Relaxed crystal structures

KAu2Al2 (I4/mmm), no spin, relaxed in r2SCAN:
{"group": "I4/mmm", "cell": {"a": 4.421, "c": 11.255}, "sites": [["K", "2a", 0, 0, 0], ["Al", "4d", 0, 0.5, 0.25], ["Au", "4e", 0, 0, 0.3695]]}

PdAu2Cd2 (I4/mmm), relaxed in r2SCAN:
{"group": "I4/mmm", "cell": {"a": 3.12, "c": 18.286}, "sites": [["Pd", "2a", 0, 0, 0], ["Cd", "4e", 0, 0, 0.4047], ["Au", "4e", 0, 0, 0.1983]]}

PdAu2Zn2 (I4/mmm), no spin, relaxed in r2SCAN:
{"group": "I4/mmm", "cell": {"a": 3.142, "c": 15.53}, "sites": [["Pd", "2a", 0, 0, 0], ["Zn", "4e", 0, 0, 0.4079], ["Au", "4e", 0, 0, 0.1882]]}

PdCu2Au2 (I4/mmm), relaxed in r2SCAN:
{"group": "I4/mmm", "cell": {"a": 2.884, "c": 17.543}, "sites": [["Pd", "2a", 0, 0, 0], ["Cu", "4e", 0, 0, 0.4086], ["Au", "4e", 0, 0, 0.1887]]}

PtCu2Au2 (I4/mmm), relaxed in r2SCAN:
{"group": "I4/mmm", "cell": {"a": 2.83, "c": 18.33}, "sites": [["Pt", "2a", 0, 0, 0], ["Cu", "4e", 0, 0, 0.4078], ["Au", "4e", 0, 0, 0.1899]]}

PtAu2Zn2 (I4/mmm), no spin, relaxed in r2SCAN:
{"group": "I4/mmm", "cell": {"a": 2.856, "c": 18.904}, "sites": [["Pt", "2a", 0, 0, 0], ["Zn", "4e", 0, 0, 0.4083], ["Au", "4e", 0, 0, 0.19]]}
